Relaxed surfaces of SrHfO3 (Pnma)

Miller indices refer to the conventional cell with roughly a = 5.8 Å, b = 8.2 Å, c = 5.8 Å. A slab's termination, or an adsorbate's site, needn't be the most stable one. Unless it was free, the lattice is the bulk crystal's, which may come from another functional.

A (010) slab (8 Hf, 24 O and 8 Sr atoms), relaxed in r2SCAN with the first 14 atoms held:
40
Lattice="5.7684 0 0 0 5.7978 0 0 0 29.9852" pbc="T T F"
O 4.139 1.262 13.526
O 4.514 4.161 13.526
Hf 0 0 13.823
Hf 2.884 2.899 13.823
O 1.255 1.637 14.121
O 1.629 4.536 14.121
Sr 2.851 0.153 15.864
O 3.284 2.811 15.864
Sr 0.033 3.052 15.864
O 5.368 5.71 15.864
O 1.255 1.637 17.608
O 1.629 4.536 17.608
Hf 0 0 17.905
Hf 2.884 2.899 17.905
O 3.237 2.749 7.704
O 5.415 5.648 7.704
Sr 3 0.224 7.853
Sr 5.653 3.123 7.853
O 1.173 1.725 9.472
O 1.711 4.624 9.472
Hf 0.016 0.024 9.702
Hf 2.868 2.923 9.702
O 4.071 1.196 9.979
O 4.581 4.095 9.979
O 0.381 0.089 11.782
Sr 5.744 2.743 11.803
O 2.503 2.988 11.782
Sr 2.909 5.641 11.803
O 4.139 1.257 18.217
O 4.514 4.156 18.217
O 0.38 0.025 19.959
O 2.505 2.924 19.959
Sr 5.714 2.831 20.083
Sr 2.938 5.73 20.083
O 4.304 1.412 21.711
O 4.348 4.311 21.711
Hf 2.826 2.877 21.894
Hf 0.058 5.776 21.894
O 1.416 1.458 22.169
O 1.468 4.357 22.169

A (001) slab (8 Hf, 24 O and 8 Sr atoms), relaxed in r2SCAN:
40
Lattice="5.7978 0 0 0 8.1644 0 0 0 26.562" pbc="T T F"
O 3.95 4.129 8.039
O 3.95 8.118 8.039
O 0.23 2.041 8.605
Sr 2.792 2.041 8.689
Sr 2.785 6.123 8.894
Hf 5.597 0.044 9.031
Hf 5.597 4.038 9.031
O 0.188 6.123 9.018
O 1.724 0.164 10.125
O 1.724 3.918 10.125
O 4.704 0.223 10.753
O 4.704 3.86 10.753
O 3.083 6.123 11.464
Hf 2.869 4.092 11.801
Hf 2.869 8.155 11.801
Sr 0.184 2.041 11.901
Sr 5.666 6.123 11.886
O 2.84 2.041 12.16
O 1.261 4.345 13.053
O 1.261 7.901 13.053
O 4.16 4.345 13.509
O 4.16 7.901 13.509
O 5.739 2.041 14.402
Sr 3.083 2.041 14.661
Sr 2.767 6.123 14.676
Hf 5.768 4.092 14.761
Hf 5.768 8.155 14.761
O 0.184 6.123 15.098
O 1.805 0.223 15.809
O 1.805 3.86 15.809
O 4.623 0.164 16.437
O 4.623 3.918 16.437
Hf 2.698 0.044 17.531
Hf 2.698 4.038 17.531
O 3.087 6.123 17.544
Sr 5.684 6.123 17.668
Sr 5.691 2.041 17.873
O 3.129 2.041 17.957
O 1.051 4.129 18.523
O 1.051 8.118 18.523

A (101) slab (12 Hf, 36 O and 12 Sr atoms), relaxed in r2SCAN with the first 20 atoms held:
60
Lattice="8.1644 0 0 0 8.1785 0 0 0 26.1002" pbc="T T F"
Sr 6.123 2.125 11.836
Sr 6.123 6.168 11.789
O 4.38 4.303 11.921
O 7.867 4.303 11.921
O 0.298 7.861 11.92
O 3.785 7.861 11.92
Sr 2.041 1.861 12.006
Sr 2.041 5.996 12.052
O 2.041 3.807 13.62
O 4.38 1.983 13.7
O 7.867 1.983 13.7
O 6.123 7.772 13.744
Hf 0 4.027 13.965
Hf 4.082 4.027 13.965
Hf 0 8.116 13.965
Hf 4.082 8.116 13.965
O 2.041 0.282 14.187
O 0.298 6.071 14.231
O 3.785 6.071 14.231
O 6.123 4.247 14.311
O 4.432 0.146 7.826
O 7.814 0.146 7.826
O 0.338 3.897 7.843
O 3.744 3.897 7.843
Sr 6.123 1.923 7.928
Sr 6.123 6.426 7.898
Sr 2.041 5.783 8.02
Sr 2.041 2.019 8.054
O 2.041 7.838 9.479
O 4.438 6.089 9.645
O 7.808 6.089 9.645
O 6.123 3.629 9.678
Hf 4.095 4.042 9.842
Hf 8.151 4.042 9.842
Hf 0.023 8.128 9.832
Hf 4.059 8.128 9.832
O 6.123 0.237 10.15
O 0.355 1.994 10.074
O 3.728 1.994 10.074
O 2.041 4.421 10.102
O 4.38 0.173 16.028
O 7.867 0.173 16.028
Sr 6.123 2.095 16.017
O 0.277 3.741 16.013
O 3.806 3.741 16.013
Sr 6.123 6.12 16.085
Sr 2.041 6.027 16.207
Sr 2.041 1.894 16.252
O 4.131 6.059 17.749
O 8.115 6.059 17.749
O 6.123 3.99 17.758
O 2.041 8.042 17.821
Hf 0.027 3.991 17.943
Hf 4.055 3.991 17.943
Hf 4.142 8.128 17.967
Hf 8.104 8.128 17.967
O 0.065 1.97 18.177
O 4.017 1.97 18.177
O 2.041 4.143 18.213
O 6.123 8.067 18.349

A (100) slab (8 Hf, 24 O and 8 Sr atoms), relaxed in r2SCAN:
40
Lattice="5.7684 0 0 0 8.1644 0 0 0 26.62" pbc="T T F"
O 1.067 4.132 8.031
O 1.067 8.115 8.031
Sr 5.741 2.041 8.73
O 3.237 6.123 8.752
O 2.908 2.041 8.947
Sr 5.702 6.123 8.946
Hf 2.702 4.13 9.045
Hf 2.702 8.116 9.045
O 4.625 0.155 10.113
O 4.625 3.927 10.113
O 1.784 4.3 10.76
O 1.784 7.947 10.76
Sr 2.893 2.041 11.777
Hf 5.72 4.088 11.817
O 5.47 6.123 11.826
Hf 5.72 8.159 11.817
O 0.351 2.041 11.905
Sr 2.875 6.123 12.124
O 4.121 0.242 13.077
O 4.121 3.84 13.077
O 1.237 4.324 13.543
O 1.237 7.922 13.543
Sr 5.759 2.041 14.496
O 3.235 6.123 14.715
Hf 2.836 0.005 14.803
O 2.586 2.041 14.794
Hf 2.836 4.077 14.803
Sr 0.009 6.123 14.843
O 4.668 0.218 15.86
O 4.668 3.864 15.86
O 1.741 4.238 16.507
O 1.741 8.009 16.507
Hf 5.586 0.048 17.575
Hf 5.586 4.034 17.575
Sr 2.817 2.041 17.674
O 0.023 6.123 17.673
O 0.352 2.041 17.868
Sr 2.856 6.123 17.89
O 3.951 0.05 18.589
O 3.951 4.032 18.589
